Relaxed surfaces of TlIn2O6H3 (Pmn21)

Miller indices refer to the conventional cell with roughly a = 9.9 Å, b = 4.6 Å, c = 5.3 Å. A slab's termination, or an adsorbate's site, needn't be the most stable one. Unless it was free, the lattice is the bulk crystal's, which may come from another functional.

A (010) slab (18 H, 12 In, 36 O and 6 Tl atoms), relaxed in r2SCAN+rVV10:
72
Lattice="5.3218 0 0 0 9.9435 0 0 0 30.0076" pbc="T T F"
H 3.152 3.223 7.247
H 3.152 6.72 7.247
H 1.79 0 7.28
O 2.486 0 7.944
O 2.42 3.224 7.874
O 2.42 6.719 7.874
In 2.543 1.653 9.361
Tl 2.584 4.972 9.369
In 2.543 8.291 9.361
O 0.626 1.725 10.146
O 0.626 8.218 10.146
O 0.595 4.972 10.21
O 3.265 0 10.463
O 3.342 3.247 10.501
O 3.342 6.697 10.501
Tl 5.294 0 11.331
In 5.281 3.318 11.375
In 5.281 6.625 11.375
H 2.511 0 11.82
H 2.486 3.261 11.804
H 2.486 6.683 11.804
O 1.92 0 12.646
O 1.844 3.246 12.591
O 1.844 6.698 12.591
O 4.516 1.72 12.748
O 4.582 4.972 12.696
O 4.516 8.223 12.748
H 5.146 1.715 13.546
H 5.162 4.972 13.533
H 5.146 8.229 13.546
In 2.618 1.658 13.946
In 2.618 8.286 13.946
Tl 2.623 4.972 13.994
O 0.695 1.724 14.863
O 0.613 4.972 14.901
O 0.695 8.219 14.863
O 3.273 0 15.107
O 3.355 3.248 15.145
O 3.355 6.696 15.145
Tl 5.284 0 16.013
In 5.278 3.314 16.062
In 5.278 6.63 16.062
H 2.501 0 16.475
H 2.485 3.257 16.462
H 2.485 6.687 16.462
O 1.921 0 17.312
O 1.855 3.251 17.259
O 1.855 6.692 17.259
O 4.505 1.726 17.417
O 4.581 4.972 17.362
O 4.505 8.218 17.417
H 5.147 1.711 18.204
H 5.172 4.972 18.188
H 5.147 8.232 18.204
In 2.62 1.654 18.633
In 2.62 8.29 18.633
Tl 2.633 4.972 18.676
O 0.681 1.725 19.506
O 0.604 4.972 19.545
O 0.681 8.218 19.506
O 3.256 0 19.797
O 3.287 3.247 19.862
O 3.287 6.697 19.862
Tl 5.244 0 20.639
In 5.204 3.319 20.646
In 5.204 6.624 20.646
O 5.081 1.747 22.133
O 5.147 4.972 22.063
O 5.081 8.196 22.133
H 4.451 4.972 22.727
H 0.491 1.748 22.761
H 0.491 8.195 22.761

A (210) slab (24 H, 16 In, 48 O and 8 Tl atoms), relaxed in r2SCAN+rVV10:
96
Lattice="5.3218 0 0 0 13.5574 0 0 0 28.8315" pbc="T T F"
H 3.371 0.985 7.496
O 3.493 10.38 7.579
O 2.527 0.594 7.764
H 2.916 9.722 8.065
O 4.566 7.582 8.164
In 2.681 12.155 8.243
H 5.236 6.969 8.588
Tl 0.089 9.542 8.579
O 0.731 11.62 8.664
O 3.616 4.881 8.838
O 4.717 2.142 9.225
In 2.803 6.802 9.191
O 2.072 8.821 9.222
H 2.965 4.278 9.298
O 0.87 6.046 9.609
H 5.301 1.526 9.747
In 0.11 4.06 9.692
O 3.476 12.733 10.057
Tl 2.767 1.313 10.153
O 2.013 3.391 10.347
O 4.613 10.073 10.649
In 0.082 12.149 10.68
O 0.797 0.556 10.88
H 2.608 11.902 10.982
O 3.44 7.251 11.138
In 2.697 9.246 11.341
H 5.233 9.518 11.262
O 1.951 11.305 11.491
O 4.667 4.45 11.677
Tl 0.124 6.617 11.736
H 2.654 6.342 12.071
O 0.802 8.661 12.103
O 3.508 1.679 12.251
H 5.287 3.877 12.291
In 2.721 3.642 12.421
O 2.038 5.763 12.646
O 4.721 12.476 12.768
In 0.097 1.007 12.88
O 0.81 2.999 13.113
H 2.637 0.807 13.216
O 3.459 9.591 13.327
H 5.286 11.91 13.406
Tl 2.724 11.631 13.7
O 2.002 0.284 13.823
O 4.624 6.934 13.968
In 0.047 9.013 14.087
H 2.584 8.718 14.273
O 3.38 4.095 14.429
O 0.719 11.005 14.403
H 5.245 6.381 14.558
In 2.708 6.087 14.744
O 1.963 8.166 14.864
O 4.663 1.258 15.009
Tl 0.063 3.469 15.131
H 2.625 3.19 15.425
O 0.798 5.509 15.504
H 5.298 0.736 15.616
O 3.471 12.101 15.719
In 2.757 0.536 15.951
O 2.06 2.624 16.063
O 4.699 9.337 16.185
In 0.061 11.458 16.41
H 2.626 11.223 16.54
O 0.847 13.421 16.581
O 3.463 6.439 16.728
H 5.315 8.758 16.76
Tl 2.785 8.483 17.095
O 2.006 10.65 17.155
O 4.612 3.795 17.34
In 0.036 5.854 17.49
H 2.572 5.582 17.57
O 0.779 7.849 17.694
H 5.268 3.198 17.849
O 3.458 0.986 17.951
In 2.743 2.951 18.151
O 1.952 5.027 18.183
O 4.674 11.709 18.485
Tl 0.106 0.23 18.679
O 0.815 2.367 18.774
H 2.64 0.016 19.084
In 2.771 11.04 19.14
O 3.531 9.054 19.223
H 0.304 10.822 19.533
O 4.733 6.279 19.61
In 0.142 8.298 19.64
O 2.056 12.958 19.607
O 0.955 10.219 19.993
O 3.392 3.48 20.168
H 2.575 8.131 20.244
Tl 2.75 5.558 20.252
In 0.02 2.945 20.589
O 1.905 7.518 20.668
H 0.255 5.378 20.767
O 5.188 0.949 21.068
H 0.71 0.557 21.335
O 0.833 4.72 21.253

A (310) slab (24 H, 16 In, 48 O and 8 Tl atoms), relaxed in r2SCAN+rVV10:
96
Lattice="5.3218 0 0 0 17.0284 0 0 0 23.8016" pbc="T T F"
O 4.626 14.358 7.117
O 4.468 2.899 7.156
O 3.436 5.787 7.221
O 4.441 8.631 7.244
O 3.34 11.335 7.237
O 3.552 0.096 7.294
H 5.147 2.22 7.411
H 5.121 7.972 7.533
H 5.214 13.641 7.47
H 2.829 5.08 7.568
H 2.903 16.425 7.57
H 2.449 10.355 7.772
Tl 0.01 4.789 7.917
In 5.144 10.539 7.9
Tl 2.725 13.237 7.913
In 0.041 16.118 7.949
In 2.729 1.92 7.994
In 2.692 7.629 7.983
O 1.8 9.612 8.203
O 0.818 1.046 8.256
O 1.936 3.881 8.426
O 0.773 6.819 8.407
O 0.664 12.404 8.402
O 1.945 15.256 8.414
O 3.356 2.019 9.996
O 3.401 7.652 9.953
O 4.602 10.528 10.002
O 3.432 13.342 10.046
O 4.592 16.176 9.976
O 4.53 4.901 10.07
Tl 0.06 1.278 10.408
In 0.035 12.579 10.447
In 0.006 6.918 10.474
H 5.177 9.829 10.509
In 2.637 15.249 10.51
H 5.21 15.496 10.48
In 2.585 3.939 10.551
H 5.136 4.231 10.566
Tl 2.606 9.603 10.628
H 2.586 0.918 10.746
H 2.52 6.592 10.696
H 2.579 12.347 10.75
O 1.875 5.934 11.117
O 0.738 14.478 11.089
O 1.975 0.23 11.185
O 0.702 3.19 11.225
O 0.655 8.797 11.196
O 1.924 11.691 11.22
O 3.362 3.844 12.577
O 4.636 6.805 12.616
O 4.585 12.372 12.582
O 3.316 15.266 12.606
O 4.535 1.101 12.685
O 3.399 9.585 12.712
H 5.181 0.442 13.106
H 5.247 6.117 13.056
H 5.24 11.716 13.051
H 2.475 2.803 13.236
Tl 5.267 14.46 13.174
In 2.667 0.116 13.328
In 5.246 3.095 13.25
H 2.549 8.567 13.321
In 5.298 8.814 13.291
H 2.516 14.233 13.292
Tl 2.72 5.757 13.393
In 2.696 11.484 13.355
O 1.869 2.134 13.731
O 0.695 5.016 13.806
O 1.931 7.887 13.825
O 0.771 10.721 13.756
O 1.941 13.535 13.799
O 0.74 16.411 13.849
O 3.434 0.216 15.395
O 4.597 3.153 15.375
O 4.606 8.807 15.387
O 3.325 11.659 15.399
O 3.479 5.989 15.546
O 4.461 14.451 15.599
In 0.068 5.115 15.807
In 0.031 16.434 15.818
Tl 2.671 2.246 15.885
In 2.702 7.945 15.853
Tl 0.064 10.826 15.889
In 2.483 13.524 15.902
H 5.11 13.708 16.03
H 0.168 1.954 16.234
H 0.242 7.637 16.232
H 2.553 10.422 16.332
H 2.46 16.091 16.269
H 2.487 4.815 16.391
O 0.891 6.938 16.508
O 0.775 1.247 16.58
O 1.808 4.136 16.646
O 0.679 12.728 16.565
O 1.78 15.432 16.558
O 1.965 9.705 16.684

A (100) slab (12 H, 8 In, 24 O and 4 Tl atoms), relaxed in r2SCAN+rVV10 with the first 24 atoms held:
48
Lattice="4.6079 0 0 0 5.3218 0 0 0 32.6301" pbc="T T F"
O 4.484 0.75 12.232
In 3.552 2.662 12.172
O 2.397 4.577 12.229
H 3.196 5.198 12.226
In 1.056 0.001 13.83
O 2.211 1.916 13.772
H 1.412 2.537 13.775
O 0.124 3.41 13.77
O 4.522 0.678 15.487
Tl 3.606 2.668 15.487
O 2.355 4.64 15.487
H 3.189 5.215 15.487
In 1.056 0.001 17.143
O 2.211 1.916 17.201
H 1.412 2.537 17.198
O 0.124 3.41 17.204
O 4.484 0.75 18.741
O 2.397 4.577 18.744
H 3.196 5.198 18.747
In 3.552 2.662 18.802
Tl 1.002 0.007 20.458
O 2.253 1.979 20.458
H 1.419 2.554 20.458
O 0.086 3.339 20.458
H 1.427 2.392 7.012
O 2.147 1.695 7.145
O 0.191 3.489 7.11
In 1.088 5.254 7.365
In 3.584 2.669 8.674
O 4.43 0.754 8.808
O 2.459 4.528 8.839
H 3.254 5.194 8.858
O 2.274 1.954 10.457
H 1.438 2.535 10.451
O 0.073 3.332 10.462
Tl 1.014 5.316 10.54
In 3.548 2.662 22.11
O 4.475 0.748 22.217
O 2.387 4.557 22.22
H 3.188 5.191 22.212
O 2.16 1.858 23.678
H 1.363 2.516 23.678
O 0.162 3.416 23.709
In 1.037 5.315 23.874
Tl 3.549 2.583 25.364
O 4.462 0.776 25.532
O 2.453 4.376 25.497
H 3.195 5.054 25.607

A (100) slab (12 H, 8 In, 24 O and 4 Tl atoms), relaxed in r2SCAN+rVV10:
48
Lattice="4.6079 0 0 0 5.3218 0 0 0 32.7495" pbc="T T F"
H 3.123 5.055 6.896
O 4.374 0.879 6.997
O 2.437 4.339 7.046
In 3.494 2.624 7.405
Tl 0.937 0.044 8.668
O 0.107 3.363 8.934
O 2.184 1.955 8.962
H 1.353 2.572 8.983
O 4.465 0.77 10.523
O 2.368 4.571 10.52
H 3.165 5.203 10.499
In 3.526 2.676 10.613
In 1.045 0.021 12.127
O 2.19 1.923 12.177
H 1.383 2.557 12.191
O 0.127 3.426 12.17
O 4.517 0.687 13.832
O 2.344 4.654 13.83
H 3.189 5.231 13.824
Tl 3.592 2.685 13.915
In 1.06 0.021 15.501
O 2.204 1.926 15.632
H 1.397 2.558 15.629
O 0.134 3.431 15.636
O 4.474 0.77 17.114
O 2.404 4.587 17.118
H 3.211 5.219 17.12
In 3.548 2.682 17.249
Tl 1.016 0.024 18.834
O 2.264 1.993 18.919
H 1.419 2.57 18.925
O 0.091 3.348 18.918
O 4.481 0.765 20.58
In 3.562 2.682 20.622
O 2.418 4.584 20.572
H 3.225 5.218 20.559
In 1.082 0.015 22.136
O 2.24 1.91 22.229
O 0.143 3.431 22.226
H 1.443 2.543 22.25
O 4.5 0.702 23.816
O 2.423 4.616 23.788
H 3.255 5.233 23.767
Tl 3.671 2.705 24.082
In 1.114 5.285 25.344
O 2.171 1.678 25.704
O 0.234 3.54 25.752
H 1.485 2.394 25.854

A (010) slab (30 H, 20 In, 60 O and 10 Tl atoms), relaxed in r2SCAN+rVV10 with the first 48 atoms held:
120
Lattice="5.3218 0 0 0 9.9435 0 0 0 39.2234" pbc="T T F"
O 3.339 0 15.09
O 3.41 3.255 15.128
O 3.41 6.689 15.128
Tl 0.007 0 16.006
In 0.001 3.315 16.059
In 0.001 6.629 16.059
H 2.554 0 16.422
H 2.537 3.26 16.416
H 2.537 6.683 16.416
O 1.916 3.258 17.215
O 1.916 6.686 17.215
O 1.979 0 17.257
O 4.577 1.714 17.4
O 4.64 4.972 17.359
O 4.577 8.229 17.4
H 5.198 1.711 18.2
H 5.215 4.972 18.193
H 5.198 8.232 18.2
In 2.662 1.657 18.556
Tl 2.668 4.972 18.61
In 2.662 8.287 18.556
O 0.75 1.717 19.487
O 0.678 4.972 19.526
O 0.75 8.226 19.487
O 3.339 0 19.698
O 3.41 3.255 19.736
O 3.41 6.689 19.736
Tl 0.007 0 20.614
In 0.001 3.315 20.667
In 0.001 6.629 20.667
H 2.554 0 21.03
H 2.537 3.26 21.024
H 2.537 6.683 21.024
O 1.916 3.258 21.823
O 1.916 6.686 21.823
O 1.979 0 21.865
O 4.577 1.714 22.008
O 4.64 4.972 21.966
O 4.577 8.229 22.008
H 5.198 1.711 22.808
H 5.215 4.972 22.801
H 5.198 8.232 22.808
In 2.662 1.657 23.164
Tl 2.668 4.972 23.218
In 2.662 8.287 23.164
O 0.75 1.717 24.095
O 0.678 4.972 24.134
O 0.75 8.226 24.095
H 3.19 3.222 7.234
H 3.19 6.722 7.234
H 1.829 0 7.276
O 2.531 0 7.934
O 2.462 3.223 7.865
O 2.462 6.72 7.865
In 2.591 1.652 9.352
Tl 2.63 4.972 9.358
In 2.591 8.292 9.352
O 0.674 1.724 10.139
O 0.674 8.22 10.139
O 0.643 4.972 10.201
O 3.314 0 10.452
O 3.392 3.247 10.487
O 3.392 6.696 10.487
Tl 0.021 0 11.326
In 0.007 3.318 11.366
In 0.007 6.625 11.366
H 2.561 0 11.807
H 2.535 3.26 11.786
H 2.535 6.684 11.786
O 1.974 0 12.635
O 1.896 3.245 12.575
O 1.896 6.699 12.575
O 4.567 1.722 12.741
O 4.632 4.972 12.687
O 4.567 8.221 12.741
H 5.198 1.718 13.541
H 5.207 4.972 13.528
H 5.198 8.225 13.541
In 2.668 1.659 13.932
In 2.668 8.284 13.932
Tl 2.663 4.972 13.974
O 0.747 1.727 14.852
O 0.66 4.972 14.891
O 0.747 8.216 14.852
O 3.321 0 24.332
O 3.408 3.245 24.371
O 3.408 6.699 24.371
Tl 0.002 0 25.249
In 0.007 3.312 25.291
In 0.007 6.631 25.291
H 2.546 0 25.695
H 2.537 3.254 25.683
H 2.537 6.69 25.683
O 1.971 0 26.537
O 1.906 3.25 26.482
O 1.906 6.694 26.482
O 4.556 1.727 26.648
O 4.635 4.972 26.588
O 4.556 8.216 26.648
H 5.196 1.712 27.437
H 5.222 4.972 27.417
H 5.196 8.232 27.437
In 2.668 1.654 27.857
Tl 2.682 4.972 27.897
In 2.668 8.29 27.857
O 0.731 1.725 28.736
O 0.731 8.219 28.736
O 0.654 4.972 28.772
O 3.304 0 29.023
O 3.335 3.248 29.085
O 3.335 6.696 29.085
Tl 5.291 0 29.865
In 5.252 3.32 29.872
In 5.252 6.624 29.872
O 5.192 4.972 31.29
O 5.123 1.748 31.358
O 5.123 8.195 31.358
H 4.49 4.972 31.947
H 0.529 1.75 31.99
H 0.529 8.194 31.99
